Relaxed structures from a DFT study of an O vacancy near the interface of HfO2 on GaN(0001)

They can include metastable forms and reference structures, such as a clean host or a free molecule. Learned potentials proposed many of the starting structures, and made any amorphous part.

A periodic cell (Ga150H8Hf72N150O145, charge +1, net moment 1 μB), relaxed in HSE06:
525
Lattice="11.037 11.47 0 -11.92 11.47 0 0.3635 -0.1144 23.3649" pbc="T T T"
N -2.523 2.603 0.093
N 2.575 3.985 0.111
N -6.599 6.401 0.148
N 4.892 6.392 0.117
N -1.218 7.867 0.074
N -10.481 10.252 0.127
N 0.999 10.255 0.107
N -5.197 11.895 0.081
N 6.282 11.897 0.087
N -2.97 14.072 0.082
N -6.136 14.853 0.074
N 5.33 14.862 0.088
N 2.125 15.45 0.118
N -0.946 16.192 0.148
N -1.668 19.342 0.106
N 0.576 1.59 0.194
N -0.499 4.719 0.162
N 1.846 7.028 0.176
N -4.472 8.641 0.203
N 7.006 8.639 0.216
N -7.317 9.348 0.233
N 4.17 9.349 0.209
N 0.138 13.077 0.187
N 1.39 18.493 0.155
N -3.469 5.64 0.271
N -2.142 10.93 0.322
N 9.334 10.928 0.337
N -3.911 17.11 0.276
N -8.25 12.451 0.369
N 3.227 12.455 0.367
Ga 4.382 4.574 0.722
Ga 0.55 8.433 0.702
Ga -2.644 9.075 0.713
Ga 3.926 16.049 0.734
Ga 0.113 19.898 0.717
Ga -3.098 20.55 0.734
Ga -0.738 2.91 0.837
Ga -3.935 3.793 0.784
Ga 1.26 5.258 0.812
Ga -1.64 6.114 0.821
Ga 5.841 10.082 0.847
Ga -8.682 10.602 0.784
Ga 2.801 10.601 0.765
Ga -3.431 12.317 0.789
Ga 8.045 12.316 0.795
Ga -1.189 14.383 0.824
Ga -4.368 15.26 0.781
Ga 0.814 16.728 0.81
Ga -2.086 17.575 0.832
Ga 3.57 7.62 0.906
Ga -5.63 10.085 0.852
Ga -6.524 13.101 0.869
Ga 4.95 13.105 0.871
Ga -9.67 13.675 0.901
Ga 1.808 13.675 0.911
Ga 3.098 19.078 0.919
Ga -4.842 6.865 0.95
Ga -11.812 11.389 0.996
Ga -0.329 11.4 0.975
Ga -5.285 18.332 0.95
N 4.445 4.578 2.72
N 0.511 8.398 2.705
N -2.595 9.139 2.717
N 3.999 16.051 2.729
N 0.07 19.864 2.717
N -3.037 20.608 2.731
N -0.801 3.004 2.799
N -3.905 3.819 2.755
N 1.356 5.318 2.769
N -1.702 6.106 2.778
N 3.581 7.626 2.827
N -5.653 9.98 2.801
N 5.825 9.98 2.799
N -8.749 10.671 2.771
N 2.73 10.671 2.757
N -3.452 12.235 2.754
N 8.027 12.235 2.757
N -6.54 13.014 2.802
N 4.938 13.016 2.803
N -9.65 13.732 2.835
N 1.827 13.732 2.842
N -1.246 14.476 2.794
N -4.345 15.287 2.755
N 0.911 16.789 2.771
N -2.143 17.573 2.785
N 3.13 19.096 2.838
N -4.815 6.862 2.852
N -0.374 11.42 2.875
N -5.255 18.328 2.852
N -0.816 22.887 2.892
Ga -2.58 2.539 3.411
Ga 2.698 4.063 3.404
Ga -0.397 4.806 3.413
Ga -3.459 5.593 3.428
Ga 4.889 6.337 3.431
Ga 1.795 7.11 3.395
Ga -1.255 7.899 3.38
Ga -4.344 8.671 3.411
Ga 7.13 8.669 3.413
Ga -7.421 9.423 3.414
Ga 4.057 9.425 3.407
Ga -10.498 10.14 3.433
Ga 0.98 10.145 3.42
Ga -2.167 10.915 3.407
Ga 9.309 10.915 3.416
Ga -5.208 11.748 3.432
Ga 6.269 11.748 3.429
Ga -8.308 12.454 3.411
Ga 3.168 12.452 3.408
Ga -3.02 14.008 3.414
Ga -6.122 14.807 3.395
Ga 5.353 14.81 3.396
Ga 2.252 15.534 3.412
Ga -0.839 16.272 3.419
Ga -3.9 17.058 3.432
Ga 4.446 17.81 3.435
Ga 1.349 18.575 3.412
Ga -1.698 19.365 3.389
Ga 0.506 1.749 3.467
Ga 0.06 13.221 3.464
N 0.496 1.761 5.406
N 2.704 4.066 5.363
N -0.392 4.82 5.376
N -3.471 5.597 5.379
N 4.91 6.356 5.376
N 1.81 7.114 5.359
N -1.266 7.891 5.351
N -4.349 8.653 5.369
N 7.129 8.652 5.37
N -7.432 9.408 5.37
N 4.046 9.41 5.363
N 0.951 10.163 5.376
N -2.157 10.93 5.364
N 9.322 10.928 5.37
N -5.22 11.714 5.376
N 6.258 11.712 5.372
N -8.317 12.462 5.364
N 3.159 12.463 5.359
N 0.052 13.234 5.405
N -3.025 14 5.38
N 8.453 14.001 5.374
N -6.116 14.781 5.351
N 5.361 14.785 5.351
N 2.261 15.538 5.37
N -0.833 16.288 5.384
N -3.91 17.062 5.384
N 4.467 17.828 5.381
N 1.368 18.582 5.374
N -1.707 19.355 5.36
N 0.511 21.628 5.386
Ga 2.274 2.271 5.98
Ga -0.824 3.043 6.025
Ga 4.474 4.573 5.986
Ga 1.373 5.334 6
Ga -1.704 6.111 6.003
Ga -4.802 6.876 6.008
Ga 6.679 6.873 6.003
Ga 3.578 7.632 5.988
Ga 0.491 8.385 6.008
Ga -2.589 9.154 6.02
Ga 8.889 9.151 6.022
Ga -5.671 9.925 6.004
Ga 5.806 9.924 5.999
Ga -8.758 10.676 5.998
Ga 2.719 10.678 5.992
Ga -0.388 11.439 5.994
Ga 11.092 11.436 5.996
Ga -3.46 12.21 6.016
Ga 8.018 12.212 6.011
Ga -6.549 12.986 5.976
Ga 4.928 12.987 5.967
Ga 1.831 13.741 5.981
Ga -1.265 14.513 6.037
Ga -4.35 15.276 6.002
Ga 7.129 15.28 5.995
Ga 4.031 16.046 5.993
Ga 0.93 16.802 6.014
Ga -2.144 17.576 6.015
Ga 3.137 19.101 6.002
Ga 0.048 19.851 6.021
N 2.272 2.271 7.926
N 4.483 4.575 7.928
N -8.767 10.676 7.947
N 2.713 10.68 7.941
N -0.391 11.456 7.949
N -6.544 12.973 7.921
N 4.937 12.972 7.908
N 1.831 13.742 7.927
N 7.137 15.277 7.949
N 4.041 16.046 7.937
N -0.819 3.044 7.998
N 1.372 5.333 7.969
N -1.713 6.11 7.966
N -4.809 6.882 7.971
N 6.675 6.877 7.965
N 3.574 7.63 7.95
N 0.481 8.386 7.968
N -2.593 9.161 7.98
N 8.887 9.156 7.982
N -5.681 9.918 7.955
N 5.798 9.915 7.952
N 11.088 11.451 7.95
N -3.462 12.197 7.973
N 8.02 12.198 7.964
N -1.26 14.518 8.014
N -4.346 15.271 7.96
N 0.929 16.803 7.983
N -2.153 17.572 7.982
N 3.131 19.1 7.966
N 0.037 19.85 7.981
Ga 2.725 4.051 8.532
Ga -8.311 12.47 8.531
Ga 3.172 12.475 8.53
Ga -6.127 14.754 8.546
Ga 5.36 14.751 8.532
Ga 2.28 15.519 8.543
Ga 0.522 1.75 8.58
Ga -0.401 4.847 8.614
Ga -3.483 5.603 8.582
Ga 4.902 6.36 8.572
Ga 1.814 7.123 8.588
Ga -1.288 7.886 8.636
Ga -4.359 8.669 8.636
Ga 7.121 8.663 8.628
Ga -7.438 9.411 8.597
Ga 4.036 9.41 8.585
Ga 0.935 10.185 8.553
Ga -2.132 10.932 8.637
Ga 9.344 10.93 8.631
Ga -5.238 11.691 8.59
Ga 6.244 11.695 8.575
Ga 0.084 13.222 8.592
Ga -3.038 13.977 8.59
Ga 8.44 13.979 8.578
Ga -0.836 16.317 8.643
Ga -3.926 17.067 8.589
Ga 4.459 17.83 8.593
Ga 1.372 18.59 8.607
Ga -1.732 19.35 8.647
Ga 0.493 21.649 8.56
N 2.76 4.04 10.473
N -3.508 5.599 10.537
N 4.879 6.363 10.53
N 4.022 9.412 10.548
N 0.931 10.198 10.488
N -5.239 11.681 10.542
N 6.253 11.684 10.523
N -8.3 12.476 10.458
N 3.196 12.482 10.454
N -6.133 14.746 10.484
N 5.367 14.733 10.46
N 2.314 15.507 10.481
N -3.958 17.06 10.546
N 0.485 21.658 10.497
N 0.549 1.759 10.56
N -0.404 4.85 10.614
N 1.797 7.112 10.572
N -1.293 7.884 10.596
N -4.372 8.688 10.593
N 7.108 8.678 10.588
N -7.454 9.418 10.556
N -2.111 10.941 10.605
N 9.364 10.937 10.597
N 0.117 13.234 10.569
N -3.044 13.956 10.568
N 8.435 13.957 10.554
N 4.431 17.83 10.562
N 1.35 18.584 10.592
N -1.743 19.345 10.61
N -0.831 16.326 10.661
Ga 7.099 15.267 11.049
Ga 2.346 2.271 11.092
Ga -0.818 3.027 11.055
Ga 4.511 4.565 11.123
Ga 1.427 5.272 11.079
Ga -4.821 6.903 11.143
Ga 6.648 6.898 11.142
Ga 0.471 8.446 11.101
Ga -8.784 10.714 11.078
Ga 2.699 10.722 11.066
Ga 1.922 13.737 11.122
Ga -1.256 14.494 11.075
Ga -4.388 15.257 11.062
Ga 4.075 16.003 11.114
Ga 1.016 16.746 11.128
Ga 0.019 19.91 11.121
Ga 3.567 7.642 11.167
Ga 5.768 9.953 11.227
Ga -0.346 11.446 11.245
Ga 11.126 11.438 11.233
Ga -3.492 12.138 11.174
Ga 7.993 12.145 11.166
Ga -6.55 12.97 11.151
Ga 4.945 12.971 11.153
Ga 3.116 19.126 11.187
Ga -1.779 6.126 11.287
Ga -2.602 9.161 11.336
Ga 8.873 9.161 11.336
Ga -5.716 9.947 11.281
Ga -2.236 17.59 11.308
O -0.893 2.77 12.906
O 1.91 5.185 12.893
H -2.616 9.244 12.893
H 8.856 9.249 12.89
O -8.986 11.011 12.866
O 2.526 11.015 12.854
O -1.333 14.24 12.924
O -4.449 15.147 12.936
O 7.077 15.184 12.93
O 4.351 15.707 12.943
O 1.614 16.725 12.942
O 2.448 2.42 13.012
O -5.074 6.912 12.991
O 6.303 6.903 12.997
O 0.699 8.599 12.966
O -6.64 12.845 12.953
O 4.919 12.775 12.956
O 2.06 13.854 13.019
O -7.194 15.958 13.017
O 0.186 20.07 12.998
O -2.161 6.237 13.074
O 3.47 7.723 13.074
O 5.645 9.971 13.101
O -11.608 11.507 13.11
O -0.094 11.526 13.116
O -3.64 12.07 13.103
O 7.873 12.097 13.1
O -2.714 17.698 13.085
O 2.944 19.332 13.076
O -5.853 9.952 13.151
Hf 1.588 6.995 13.848
Hf -3.12 13.934 13.889
Hf 8.366 13.968 13.886
Hf 1.104 18.495 13.89
Hf 0.623 1.849 13.994
Hf 0.252 13.372 13.98
Hf -5.063 5.123 14.084
Hf 5.198 8.222 14.121
Hf -5.437 16.612 14.109
Hf 3.155 4.1 14.203
Hf -6.35 8.051 14.188
Hf -7.996 12.232 14.184
Hf 3.487 12.297 14.161
Hf -10.248 10.162 14.339
Hf 1.263 10.169 14.313
Hf 2.889 15.791 14.33
O 4.26 17.518 14.623
O 0.019 5.992 14.726
Hf -4.576 11.062 14.657
Hf 6.936 11.146 14.674
O -0.475 17.431 14.679
O 6.906 9.064 14.936
Hf -2.003 6.181 15.01
O -4.651 8.984 14.982
O -2.939 15.553 15.046
Hf -2.464 17.644 15.018
O -2.404 4.083 15.067
O 3.124 10.437 15.136
O -10.035 12.232 15.12
O 1.45 12.257 15.142
O 1.41 3.343 15.223
O -8.383 10.4 15.17
O 1.045 14.862 15.187
O 2.64 5.821 15.268
O -1.01 1.788 15.357
O 1.542 8.249 15.416
O -1.456 13.267 15.353
O -7.98 13.964 15.433
O 1.973 17.358 15.425
O -6.349 11.853 15.536
O -4.162 13.171 15.519
O 7.323 13.186 15.511
O 3.533 13.996 15.457
O 1.01 19.725 15.482
O -4.004 6.266 15.562
O 5.138 11.867 15.554
O -4.469 17.777 15.562
O -5.942 15.601 15.743
O -0.097 10.126 15.796
O 5.592 15.553 15.769
O -0.583 21.612 15.808
O -2.908 10.7 15.871
O 8.565 10.756 15.917
O 4.368 8.36 16.024
O -7.18 8.362 16.128
O -1.757 7.934 16.234
O -2.223 19.398 16.234
Hf 0.729 4.933 16.345
Hf 0.259 16.389 16.329
Hf -3.617 8.837 16.662
Hf 7.851 8.859 16.662
Hf -1.164 11.613 16.671
Hf 10.304 11.632 16.706
Hf -5.901 13.709 16.689
Hf 5.561 13.689 16.707
Hf -2.09 3.129 16.909
O -1.45 5.299 16.88
Hf 3.034 7.104 16.914
Hf -7.272 10.373 16.863
Hf 4.184 10.362 16.859
Hf -2.538 14.568 16.886
O -1.928 16.698 16.86
Hf 2.083 13.668 17.044
Hf 2.549 18.57 17.004
O -5.231 10.174 17.116
O 6.238 10.159 17.122
Hf -9.375 13.674 17.067
Hf 0.066 8.545 17.153
Hf -0.431 20.038 17.19
O 2.452 4.34 17.339
O 4.684 5.854 17.257
O 0.94 6.631 17.346
O 4.206 17.297 17.308
Hf -4.814 5.445 17.4
O 1.988 15.798 17.361
Hf -5.224 16.94 17.41
O -4.387 14.925 17.542
O 0.271 18.036 17.517
O 0.859 1.222 17.558
O 0.427 12.622 17.561
O 7.12 14.93 17.568
O -0.526 14.998 17.556
O -0.103 3.641 17.667
O -8.358 11.979 17.718
O 3.134 11.976 17.698
O 2.184 8.936 17.777
O -4.606 7.489 17.873
O 6.925 7.509 17.893
O 1.617 20.337 17.871
O -2.106 12.869 18.023
O 9.384 12.908 18.04
O -7.477 14.304 18.09
O 3.985 14.277 18.103
O -0.85 10.14 18.175
O -1.253 21.666 18.207
O -5.795 12.39 18.326
O 5.708 12.396 18.354
O -3.307 9.549 18.666
O 8.223 9.579 18.662
Hf 3.843 4.762 18.786
O -3.078 5.829 18.848
O -7.045 9.817 18.842
Hf 3.382 16.176 18.811
O -3.503 17.27 18.814
Hf -1.147 5.566 18.905
O 4.457 9.851 18.855
Hf -1.537 17.104 18.854
O 3.113 6.734 18.999
O -0.728 7.55 19.077
O 2.633 18.16 19.07
O -1.491 19.127 19.118
Hf 0.06 2.257 19.216
Hf -5.1 10.576 19.156
Hf 6.405 10.568 19.156
Hf -0.388 13.707 19.186
O -6.045 16.335 19.231
O 5.428 16.298 19.243
O 2.151 2.743 19.32
O 1.672 14.205 19.328
Hf -7.567 12.642 19.619
Hf 3.91 12.579 19.62
O -1.821 15.197 19.615
O -1.442 3.664 19.675
Hf -3.716 7.583 19.738
Hf -8.621 8.899 19.724
Hf 2.899 8.865 19.674
Hf -3.992 19.064 19.712
Hf -1.822 10.445 19.926
Hf 9.667 10.47 19.963
O -0.061 0.562 20.331
O 2.353 10.653 20.336
O -0.495 11.992 20.287
O 6.467 8.918 20.434
O -9.127 10.674 20.386
O -3.55 11.614 20.428
O 7.941 11.629 20.435
O -5.077 8.943 20.481
O -6.193 11.544 20.723
O 5.298 11.51 20.736
O 5.105 13.947 20.702
O -6.342 13.981 20.679
O 1.418 5.145 20.799
O 0.92 16.556 20.803
O 0.913 19.328 20.846
O 3.943 4.702 20.944
O 1.441 7.9 20.895
O -2.391 8.629 20.862
O 3.464 16.146 20.959
O -2.867 20.21 21.002
O -1.395 5.859 21.075
O -7.491 7.902 21.139
O 4.057 7.882 21.094
Hf -5.744 15.884 21.143
O -1.847 17.368 21.059
O -4.658 6.452 21.2
Hf -0.572 7.78 21.241
O -0.334 9.825 21.241
Hf 5.701 15.846 21.161
O -5.008 17.93 21.181
O 0.224 2.87 21.29
O -8.949 12.945 21.317
O 2.514 12.913 21.304
O -0.265 14.284 21.281
O -3.968 14.876 21.262
O 7.48 14.865 21.292
Hf -1.071 19.294 21.314
O -0.741 21.327 21.253
Hf 2.168 3.352 21.433
Hf 2.696 6.441 21.51
Hf -4.803 12.807 21.494
Hf 6.668 12.793 21.497
Hf 1.68 14.775 21.453
Hf 2.197 17.88 21.455
Hf -10.458 11.399 21.629
Hf 1.024 11.354 21.584
Hf -1.482 3.895 21.707
Hf -1.913 15.39 21.663
Hf -5.741 8.034 22.118
Hf 5.809 8.029 22.066
H -3.208 5.759 22.647
H -1.675 10.828 22.678
H 9.804 10.814 22.694
H -7.94 12.437 22.717
H 3.53 12.446 22.716
H -3.647 17.23 22.651
